Relaxed surfaces of LiV6O7 (C2/m)

Miller indices refer to the conventional cell with roughly a = 13.1 Å, b = 3.0 Å, c = 7.3 Å, beta = 112.0°. A slab's termination, or an adsorbate's site, needn't be the most stable one. Unless it was free, the lattice is the bulk crystal's, which may come from another functional.

A (112) slab (10 Li, 70 O and 60 V atoms), relaxed in r2SCAN:
140
Lattice="9.5377 0 0 2.1776 13.172 0 0 0 23.1703" pbc="T T F"
O 1.122 6.511 7.229
O 2.211 13.097 7.229
O 2.944 0.885 7.342
O 8.704 2.746 7.309
V 6.803 3.705 7.31
O 4.891 4.606 7.272
O 4.033 7.471 7.342
O 9.793 9.332 7.309
V 7.892 10.291 7.31
O 5.98 11.192 7.272
V 1.037 1.718 7.392
O 2.041 3.623 7.445
Li 2.933 5.586 7.381
O 7.823 5.558 7.404
V 5.853 6.427 7.406
V 2.126 8.304 7.392
O 3.13 10.209 7.445
O 8.912 12.144 7.404
Li 4.022 12.172 7.381
V 6.942 13.013 7.406
V 7.775 0.813 7.473
O 5.833 1.78 7.455
V 3.94 2.747 7.464
V 9.782 4.656 7.469
V 8.864 7.399 7.473
O 6.922 8.366 7.455
V 5.028 9.333 7.464
V 10.871 11.242 7.469
V 2.814 0.93 9.418
O 0.963 1.933 9.441
V 8.585 2.815 9.416
O 6.686 3.792 9.388
V 4.778 4.766 9.362
V 3.903 7.516 9.418
O 2.052 8.519 9.441
V 9.674 9.401 9.416
O 7.775 10.378 9.388
V 5.867 11.352 9.362
O 4.773 0.018 9.484
Li 9.531 0.005 9.508
O 7.656 0.936 9.496
V 5.829 1.852 9.548
O 3.919 2.807 9.525
V 2.023 3.782 9.521
O 9.643 4.661 9.527
O 2.923 5.674 9.458
V 7.8 5.659 9.52
O 5.861 6.604 9.484
Li 10.62 6.591 9.508
O 8.745 7.522 9.496
V 6.917 8.438 9.548
O 5.008 9.393 9.525
V 3.111 10.368 9.521
O 10.732 11.247 9.527
V 8.889 12.245 9.52
O 4.012 12.26 9.458
V 0.933 1.929 11.534
O 8.623 2.925 11.539
V 6.709 3.807 11.535
O 4.811 4.783 11.502
V 2.894 5.746 11.508
V 2.022 8.515 11.534
O 9.712 9.511 11.539
V 7.798 10.393 11.535
O 5.899 11.369 11.502
V 3.983 12.332 11.508
V 4.835 0.059 11.636
O 9.504 0.074 11.555
O 2.884 0.994 11.585
Li 7.653 0.994 11.585
O 5.801 1.915 11.615
V 9.685 4.767 11.635
O 7.772 5.649 11.631
V 5.923 6.645 11.636
O 10.593 6.66 11.555
O 3.973 7.58 11.585
Li 8.742 7.58 11.585
O 6.89 8.5 11.615
V 10.774 11.353 11.635
O 8.86 12.235 11.631
V 3.962 2.828 11.663
O 2.046 3.791 11.668
V 5.051 9.414 11.663
O 3.135 10.377 11.668
V 9.477 0.136 13.623
V 8.594 2.915 13.65
O 6.751 3.913 13.643
V 4.834 4.792 13.649
O 2.938 5.768 13.645
V 10.566 6.722 13.623
V 9.683 9.501 13.65
O 7.84 10.499 13.643
V 5.923 11.378 13.649
O 4.027 12.354 13.645
O 4.805 0.055 13.729
O 7.65 1.052 13.675
O 0.995 1.97 13.687
Li 5.775 1.984 13.663
O 3.934 2.9 13.713
O 5.893 6.641 13.729
O 8.739 7.638 13.675
O 2.084 8.556 13.687
Li 6.864 8.57 13.663
O 5.023 9.486 13.713
V 2.953 1.058 13.752
V 2.078 3.808 13.808
O 9.708 4.782 13.782
V 7.809 5.759 13.755
V 4.042 7.644 13.752
V 3.167 10.394 13.808
O 10.797 11.368 13.782
V 8.898 12.345 13.755
O 9.473 0.208 15.715
V 7.53 1.175 15.698
V 6.612 3.918 15.701
O 4.816 4.951 15.725
V 2.917 5.827 15.706
O 10.562 6.794 15.715
V 8.619 7.761 15.698
V 7.701 10.504 15.701
O 5.905 11.537 15.725
V 4.006 12.413 15.706
V 4.731 0.27 15.779
O 2.824 1.103 15.828
V 1.003 2.147 15.764
Li 3.924 2.988 15.79
O 8.572 3.016 15.766
V 5.82 6.856 15.779
O 3.912 7.689 15.828
V 2.092 8.733 15.764
Li 5.012 9.574 15.79
O 9.66 9.602 15.766
O 5.734 2.064 15.941
O 1.965 3.968 15.899
V 9.591 4.869 15.861
O 7.691 5.828 15.861
O 6.823 8.65 15.941
O 3.054 10.554 15.899
V 10.68 11.455 15.861
O 8.779 12.414 15.861

A (30-1) slab (6 Li, 42 O and 36 V atoms, net moment 0.1 μB), relaxed in r2SCAN:
84
Lattice="2.9982 0 0 0 20.7818 0 0 0 25.2653" pbc="T T F"
O 0 3.272 7.234
Li 1.499 4.79 7.23
O 0 18.164 7.237
V 1.499 1.922 7.334
O 0 6.298 7.264
O 0 0.363 7.355
V 1.499 7.641 7.384
O 0 9.187 7.364
V 1.499 10.618 7.419
O 0 12.156 7.353
V 1.499 13.616 7.411
O 0 15.163 7.368
V 1.499 16.706 7.415
V 1.499 19.619 7.391
V 0 3.314 9.329
V 0 0.264 9.446
O 1.499 1.785 9.413
O 1.499 4.808 9.419
V 0 6.289 9.353
O 1.499 7.867 9.447
O 1.499 16.795 9.449
O 1.499 19.644 9.428
V 0 9.414 9.506
O 1.499 10.9 9.451
V 0 12.369 9.508
O 1.499 13.885 9.476
V 0 15.396 9.457
Li 0 18.213 9.455
O 0 3.504 11.479
O 0 6.5 11.549
V 1.499 19.705 11.52
O 0 0.482 11.557
V 1.499 2.036 11.58
V 1.499 4.986 11.553
V 1.499 8.029 11.568
O 0 9.434 11.606
Li 1.499 10.878 11.616
O 0 12.322 11.598
V 1.499 13.727 11.613
O 0 15.247 11.596
V 1.499 16.753 11.55
O 0 18.238 11.598
Li 0 3.527 13.649
V 0 0.678 13.653
O 1.499 2.083 13.667
O 1.499 4.97 13.66
V 0 6.375 13.698
O 1.499 7.905 13.716
V 0 9.418 13.712
V 0 12.369 13.685
O 1.499 13.922 13.708
V 0 15.482 13.745
O 1.499 16.949 13.668
V 0 18.433 13.715
O 1.499 19.939 13.669
O 1.499 10.901 13.786
O 0 0.52 15.789
V 1.499 2.036 15.757
O 0 3.505 15.814
V 1.499 4.991 15.76
O 0 6.538 15.818
O 0 9.597 15.846
V 1.499 14.141 15.82
O 0 15.542 15.838
Li 1.499 16.974 15.81
O 0 18.392 15.816
V 1.499 19.791 15.809
V 1.499 8.116 15.913
V 1.499 11.091 15.936
O 0 12.62 15.853
V 0 3.787 17.846
V 0 0.789 17.854
O 1.499 2.248 17.912
O 1.499 5.217 17.901
V 0 6.763 17.881
V 0 12.483 17.931
O 1.499 14.042 17.91
V 0 15.567 17.874
V 0 18.481 17.85
O 1.499 20.023 17.897
O 1.499 8.106 18.001
Li 0 9.614 18.036
O 1.499 11.132 18.032
O 1.499 17.023 18.028

A (40-1) slab (8 Li, 56 O and 48 V atoms, net moment 1.9 μB), relaxed in r2SCAN:
112
Lattice="2.9982 0 0 0 27.1933 0 0 0 27.5592" pbc="T T F"
Li 1.499 26.666 7.365
O 1.499 11.668 7.475
O 0 25.434 7.461
V 0 10.511 7.784
V 1.499 24.062 7.791
O 1.499 8.976 8.052
O 0 22.557 8.051
V 0 7.469 8.312
V 1.499 21.051 8.315
O 1.499 6.026 8.375
O 0 19.602 8.376
V 0 4.613 8.742
V 1.499 18.183 8.758
O 1.499 3.107 8.93
O 0 16.657 8.912
V 0 1.611 9.028
V 1.499 15.135 9.161
O 1.499 0.103 9.334
O 0 13.706 9.385
V 1.499 12.22 9.478
V 0 25.784 9.544
O 0 10.71 9.85
O 1.499 24.293 9.863
V 1.499 9.206 10.123
V 0 22.792 10.138
O 0 7.818 10.321
O 1.499 21.404 10.322
Li 1.499 6.392 10.563
Li 0 19.987 10.563
O 0 4.97 10.754
O 1.499 18.575 10.757
V 1.499 3.578 10.949
V 0 17.187 10.947
O 0 2.073 11.185
O 1.499 15.684 11.188
V 1.499 0.594 11.445
V 0 14.179 11.453
O 1.499 12.711 11.608
O 0 26.312 11.615
V 0 11.285 11.963
V 1.499 24.881 11.965
O 1.499 9.748 12.18
O 0 23.343 12.187
V 0 8.198 12.381
V 1.499 21.792 12.382
O 1.499 6.75 12.661
O 0 20.346 12.663
V 0 5.27 12.838
V 1.499 18.868 12.838
O 1.499 3.78 13.093
O 0 17.379 13.086
V 0 2.277 13.328
V 1.499 15.876 13.331
O 1.499 0.887 13.534
O 0 14.486 13.538
Li 1.499 13.071 13.782
Li 0 26.67 13.777
O 0 11.66 14.026
O 1.499 25.255 14.022
V 1.499 10.27 14.232
V 0 23.865 14.228
O 0 8.767 14.466
O 1.499 22.362 14.473
V 1.499 7.278 14.721
V 0 20.872 14.721
O 0 5.798 14.898
O 1.499 19.395 14.896
V 1.499 4.35 15.178
V 0 17.949 15.177
O 0 2.8 15.379
O 1.499 16.398 15.372
V 1.499 1.262 15.597
V 0 14.86 15.595
O 1.499 13.428 15.944
O 0 27.029 15.951
V 0 11.953 16.115
V 1.499 25.562 16.106
O 1.499 10.474 16.374
O 0 24.057 16.372
V 0 8.969 16.61
V 1.499 22.554 16.613
O 1.499 7.578 16.805
O 0 21.166 16.802
Li 0 6.155 16.997
Li 1.499 19.754 16.996
O 1.499 4.73 17.238
O 0 18.337 17.237
V 0 3.342 17.436
V 1.499 16.948 17.421
O 1.499 1.838 17.709
O 0 15.448 17.696
V 1.499 13.956 18.015
V 0 0.328 18.081
O 0 12.445 18.225
O 1.499 26.034 18.174
V 0 24.606 18.398
V 1.499 10.937 18.531
O 0 9.441 18.629
O 1.499 23.084 18.647
V 1.499 7.934 18.818
V 0 21.558 18.801
V 1.499 5.079 19.247
O 0 6.521 19.184
V 0 18.69 19.244
O 1.499 20.139 19.183
O 0 3.572 19.507
O 1.499 17.184 19.509
V 1.499 2.037 19.775
V 0 15.679 19.768
O 0 0.88 20.084
O 1.499 14.307 20.099
Li 0 13.075 20.194

A (20-1) slab (8 Li, 56 O and 48 V atoms), relaxed in r2SCAN:
112
Lattice="5.9963 0 0 0 15.3073 0 0 0 26.1064" pbc="T T F"
Li 5.993 4.947 7.445
Li 1.503 12.601 7.445
O 1.438 6.102 7.679
O 4.557 6.105 7.689
O 0.061 13.755 7.679
O 2.939 13.758 7.689
V 2.993 7.255 8.104
V 0.005 7.432 8.134
V 4.502 14.908 8.104
V 1.494 15.086 8.135
O 3.025 1.18 8.523
O 5.967 1.187 8.506
O 1.529 8.841 8.505
O 4.47 8.833 8.522
V 1.517 2.522 8.967
V 4.48 2.536 8.973
V 3.016 10.19 8.973
V 5.979 10.175 8.967
O 0.005 4.031 9.276
O 1.494 11.684 9.276
O 2.992 3.999 9.397
O 4.503 11.652 9.397
V 1.515 5.468 9.661
V 4.481 5.462 9.665
V 3.014 13.116 9.665
V 5.981 13.122 9.661
O 3 6.98 10.163
O 5.995 6.989 10.161
O 1.501 14.643 10.161
O 4.495 14.634 10.163
V 3.003 0.812 10.64
V 5.99 0.819 10.623
V 1.505 8.473 10.623
V 4.492 8.465 10.64
O 1.493 2.255 10.999
O 4.502 2.262 11.005
O 0.006 9.909 10.999
O 2.993 9.916 11.004
V 0.001 3.664 11.446
V 1.498 11.318 11.446
V 2.996 3.655 11.477
V 4.5 11.309 11.477
O 1.499 5.114 11.83
O 4.497 5.111 11.836
O 0 12.768 11.83
O 2.999 12.765 11.836
V 0.001 6.574 12.244
V 1.498 14.228 12.244
V 2.997 6.573 12.253
V 4.499 14.227 12.253
O 0.001 0.273 12.632
O 1.498 7.927 12.632
O 2.998 0.262 12.661
O 4.498 7.916 12.66
Li 1.498 1.657 13.052
Li 4.497 1.661 13.055
Li 0 9.311 13.051
Li 2.999 9.315 13.055
O 0 3.056 13.446
O 1.5 10.71 13.446
O 2.999 3.045 13.475
O 4.497 10.699 13.475
V 1.5 4.399 13.854
V 4.496 4.398 13.862
V 2.999 12.051 13.862
V 5.995 12.053 13.854
O 0.001 5.861 14.27
O 2.998 5.858 14.276
O 1.498 13.515 14.27
O 4.497 13.512 14.277
V 1.501 7.317 14.63
V 5.994 14.97 14.63
V 4.496 7.308 14.66
V 2.999 14.962 14.661
O 1.504 1.056 15.102
O 4.491 1.063 15.107
O 3.004 8.717 15.107
O 5.992 8.71 15.102
V 0.005 2.507 15.467
V 2.992 2.499 15.483
V 1.494 10.16 15.466
V 4.503 10.153 15.483
O 1.497 3.992 15.943
O 4.499 3.983 15.946
O 0.002 11.646 15.943
O 2.996 11.636 15.946
V 0.016 5.51 16.441
V 2.983 5.504 16.445
V 1.483 13.164 16.441
V 4.513 13.158 16.445
O 1.505 6.974 16.709
O 5.99 14.627 16.71
O 4.492 6.942 16.83
O 3.003 14.595 16.83
V 1.482 0.782 17.134
V 4.515 0.797 17.139
V 0.017 8.436 17.134
V 2.98 8.451 17.139
O 0.027 2.139 17.584
O 2.969 2.132 17.601
O 1.472 9.792 17.584
O 4.527 9.785 17.601
V 4.492 3.54 17.972
V 1.504 3.717 18.002
V 3.003 11.193 17.972
V 5.991 11.371 18.002
O 3.059 4.871 18.427
O 5.937 4.868 18.417
O 1.559 12.521 18.417
O 4.436 12.524 18.427
Li 4.501 6.025 18.661
Li 2.994 13.678 18.662

A (40-1) slab (8 Li, 56 O and 48 V atoms), relaxed in r2SCAN with the first 42 atoms held:
112
Lattice="2.9982 0 0 0 27.1933 0 0 0 27.3364" pbc="T T F"
V 0 0.862 11.483
V 1.499 14.459 11.483
O 0 12.985 11.648
O 1.499 26.581 11.648
V 1.499 11.546 11.948
V 0 25.142 11.948
O 0 10.001 12.155
O 1.499 23.597 12.155
V 1.499 8.456 12.362
V 0 22.053 12.362
O 0 7.017 12.661
O 1.499 20.613 12.661
V 1.499 5.543 12.826
V 0 19.14 12.826
O 0 4.055 13.093
O 1.499 17.652 13.093
V 1.499 2.551 13.346
V 0 16.148 13.346
O 0 1.163 13.557
O 1.499 14.76 13.557
Li 0 13.334 13.78
Li 1.499 26.931 13.78
O 1.499 11.909 14.002
O 0 25.506 14.002
V 0 10.521 14.213
V 1.499 24.118 14.213
O 1.499 9.017 14.466
O 0 22.613 14.466
V 0 7.529 14.733
V 1.499 21.126 14.733
O 1.499 6.055 14.898
O 0 19.652 14.898
V 0 4.616 15.197
V 1.499 18.213 15.197
O 1.499 3.071 15.404
O 0 16.668 15.404
V 0 1.526 15.611
V 1.499 15.123 15.611
O 1.499 0.087 15.911
O 0 13.684 15.911
V 1.499 12.21 16.076
V 0 25.807 16.076
Li 1.499 13.359 7.391
Li 0 26.955 7.391
O 0 12.127 7.48
O 1.499 25.724 7.48
V 1.499 10.748 7.777
V 0 24.345 7.777
O 0 9.242 8.021
O 1.499 22.839 8.021
V 1.499 7.742 8.294
V 0 21.339 8.294
O 0 6.293 8.358
O 1.499 19.889 8.358
V 1.499 4.88 8.732
V 0 18.476 8.732
O 0 3.374 8.941
O 1.499 16.971 8.941
V 1.499 1.882 9.045
V 0 15.479 9.045
O 0 0.378 9.364
O 1.499 13.975 9.364
V 0 12.466 9.565
V 1.499 26.063 9.565
O 1.499 10.964 9.848
O 0 24.561 9.848
V 0 9.46 10.112
V 1.499 23.057 10.112
O 1.499 8.07 10.304
O 0 21.667 10.304
Li 0 6.653 10.542
Li 1.499 20.25 10.542
O 1.499 5.235 10.746
O 0 18.831 10.746
V 0 3.846 10.959
V 1.499 17.442 10.959
O 1.499 2.341 11.205
O 0 15.937 11.205
O 0 10.711 16.355
O 1.499 24.308 16.355
V 1.499 9.211 16.602
V 0 22.807 16.602
O 0 7.824 16.811
O 1.499 21.421 16.811
Li 1.499 6.416 17.015
Li 0 20.013 17.015
O 0 4.998 17.256
O 1.499 18.594 17.256
V 1.499 3.61 17.453
V 0 17.207 17.453
O 0 2.105 17.721
O 1.499 15.701 17.721
V 1.499 0.582 18.055
O 1.499 12.694 18.143
V 0 14.179 18.055
O 0 26.29 18.143
V 0 11.267 18.38
V 1.499 24.864 18.38
O 1.499 9.747 18.636
O 0 23.344 18.636
V 0 8.223 18.809
V 1.499 21.82 18.809
O 1.499 6.808 19.194
O 0 20.404 19.194
V 0 5.359 19.263
V 1.499 18.956 19.263
O 1.499 3.848 19.525
O 0 17.445 19.525
V 0 2.31 19.786
V 1.499 15.907 19.787
O 1.499 1.136 20.052
O 0 14.732 20.052

A (20-1) slab (4 Li, 28 O and 24 V atoms), relaxed in r2SCAN with the first 22 atoms held:
56
Lattice="2.9982 0 0 0 15.3073 0 0 0 25.7029" pbc="T T F"
V 0 0.818 10.635
V 1.499 8.471 10.635
O 1.499 2.248 10.975
O 0 9.901 10.975
V 0 3.652 11.451
V 1.499 11.306 11.451
O 1.499 5.112 11.841
O 0 12.766 11.841
V 0 6.582 12.251
V 1.499 14.235 12.251
O 0 0.274 12.65
O 1.499 7.928 12.65
Li 1.499 1.659 13.053
Li 0 9.313 13.053
O 0 3.044 13.457
O 1.499 10.698 13.457
V 1.499 4.39 13.856
V 0 12.044 13.856
O 0 5.86 14.265
O 1.499 13.513 14.265
V 1.499 7.32 14.655
V 0 14.974 14.655
Li 0 4.886 7.406
Li 1.499 12.54 7.406
O 1.499 6.074 7.665
O 0 13.727 7.665
V 0 7.413 8.123
V 1.499 15.067 8.123
O 0 1.17 8.574
O 1.499 8.823 8.574
V 1.499 2.598 8.863
V 0 10.252 8.863
O 0 4.059 9.311
O 1.499 11.713 9.311
V 1.499 5.502 9.687
V 0 13.155 9.687
O 0 6.99 10.163
O 1.499 14.644 10.163
O 1.499 1.063 15.134
O 0 8.717 15.134
V 0 2.497 15.479
V 1.499 10.151 15.479
O 1.499 3.969 15.952
O 0 11.623 15.952
V 0 5.492 16.47
V 1.499 13.146 16.47
O 1.499 6.927 16.731
O 0 14.581 16.731
V 1.499 0.683 17.164
V 0 8.337 17.164
O 0 2.092 17.577
O 1.499 9.746 17.577
V 1.499 3.58 17.989
V 0 11.234 17.989
O 0 4.735 18.365
O 1.499 12.389 18.365

A (111) slab (10 Li, 70 O and 60 V atoms, net moment 4 μB), relaxed in r2SCAN:
140
Lattice="8.0001 0 0 3.7197 12.8221 0 0 0 27.4749" pbc="T T F"
Li 9.422 6.391 7.477
O 8.421 4.666 7.605
O 10.324 10.969 7.581
V 7.37 2.812 7.722
V 9.3 9.354 7.694
O 6.202 1.24 7.767
O 7.999 7.59 7.868
V 8.991 12.348 8.066
O 5.743 4.087 8.213
O 7.626 10.434 8.184
V 7.006 5.805 8.274
O 3.502 0.54 8.621
V 4.702 2.267 8.6
O 5.33 6.935 8.648
V 6.554 8.661 8.593
V 4.044 5.245 8.681
V 5.945 11.647 8.691
O 3.044 3.365 8.946
V 3.523 8.014 8.913
O 4.882 9.783 8.949
V 1.721 1.618 9.018
O 2.347 6.304 9.284
O 4.3 12.72 9.342
V 1.329 4.476 9.45
V 3.193 10.944 9.365
O 8.031 2.807 9.648
O 9.905 9.213 9.632
Li 6.969 0.989 9.852
Li 8.779 7.458 9.899
O 9.432 12.023 10.043
O 7.59 5.605 10.143
V 6.322 3.906 10.25
V 8.179 10.314 10.207
O 5.241 2.129 10.479
O 7.083 8.523 10.477
V 5.932 6.789 10.637
V 4.079 0.395 10.652
O 4.597 5.091 10.711
O 6.477 11.496 10.712
V 3.583 3.231 10.972
V 5.438 9.64 10.959
O 2.316 1.547 11.122
O 4.204 7.926 11.127
V 2.89 6.259 11.266
V 4.772 12.661 11.299
O 1.903 4.38 11.539
O 3.767 10.792 11.514
V 8.561 2.672 11.679
V 10.432 9.072 11.661
O 7.419 0.93 11.877
O 9.266 7.348 11.878
V 8.211 5.554 12.135
V 10.064 11.965 12.068
O 8.784 10.267 12.234
O 6.916 3.856 12.264
Li 5.764 2.045 12.485
Li 7.623 8.47 12.471
O 4.618 0.237 12.675
O 6.468 6.643 12.664
V 5.189 4.944 12.789
V 7.054 11.362 12.782
O 4.087 3.169 12.973
O 5.94 9.59 12.967
V 2.958 1.428 13.213
V 4.813 7.842 13.181
O 3.492 6.117 13.303
O 5.363 12.527 13.349
V 2.457 4.265 13.604
V 4.308 10.677 13.604
O 1.194 2.567 13.746
O 3.048 8.98 13.729
V 7.933 0.869 13.87
V 9.785 7.281 13.871
O 10.599 11.842 14.126
O 8.75 5.429 14.172
V 7.428 3.704 14.294
V 9.284 10.118 14.262
O 6.302 1.957 14.508
O 8.155 8.378 14.502
V 5.188 0.184 14.693
V 7.053 6.603 14.686
O 5.774 4.903 14.811
O 7.624 11.309 14.8
Li 4.619 3.077 15.003
Li 6.478 9.501 14.99
O 3.458 1.279 15.241
O 5.326 7.69 15.211
V 4.031 5.992 15.34
V 5.898 12.403 15.407
O 2.976 4.198 15.597
O 4.823 10.616 15.598
V 1.809 2.474 15.814
V 3.681 8.875 15.796
O 2.339 7.167 15.936
O 0.475 0.754 15.96
V 9.352 5.287 16.209
V 11.19 11.708 16.175
O 8.038 3.62 16.348
O 9.926 9.999 16.353
V 6.804 1.907 16.516
V 8.659 8.315 16.502
O 5.765 0.051 16.763
V 6.31 4.757 16.838
O 7.645 6.455 16.764
V 8.163 11.151 16.823
O 5.159 3.023 16.998
O 7.001 9.417 16.996
V 5.92 7.64 17.225
V 4.063 1.232 17.268
O 4.652 5.941 17.331
O 6.53 12.345 17.432
Li 3.463 4.088 17.576
Li 5.273 10.557 17.623
O 2.337 2.333 17.843
O 4.211 8.739 17.827
V 2.913 7.07 18.025
V 1.049 0.602 18.11
O 3.662 11.649 18.133
O 1.895 5.242 18.19
O 7.36 1.763 18.526
O 9.198 8.181 18.529
V 10.521 9.928 18.457
V 8.719 3.532 18.562
O 6.912 4.612 18.827
V 8.198 6.301 18.794
V 10.017 12.722 18.784
V 5.688 2.885 18.882
V 7.54 9.279 18.874
O 8.74 11.007 18.854
V 5.236 5.741 19.201
O 4.616 1.112 19.291
O 6.499 7.459 19.262
V 6.971 12.02 19.409
O 4.243 3.956 19.607
O 6.04 10.306 19.708
V 2.942 2.192 19.781
V 4.872 8.735 19.753
O 1.918 0.577 19.893
O 3.821 6.88 19.87
Li 2.82 5.155 19.998
